Relaxed point defects in LaAlO3 (R-3c)

Each is one defect in a periodic cell, named by the atoms that it adds and removes. Nearby atoms may have rearranged, and its site needn't be the most stable one. Unless it was free, the lattice is the bulk crystal's, which may come from another functional.

One interstitial H atom (Al2HLa2O6, net moment 1 μB), relaxed in r2SCAN with the lattice free:
11
Lattice="-2.7251 1.5335 4.4359 -2.734 -1.5401 -4.4389 -0.0013 -3.1452 4.4627" pbc="T T T"
La -2.776 -1.522 -1.005
Al -0.026 -0.094 0.147
O -1.318 -0.978 1.165
O -4.004 -0.82 1.163
O -2.805 -3.25 1.317
Al -2.66 -1.614 2.298
H -4.94 -1.924 2.748
O -2.617 -0.022 3.356
O -1.412 -2.455 3.517
O -4.032 -2.349 3.559
La -2.753 -1.689 5.594
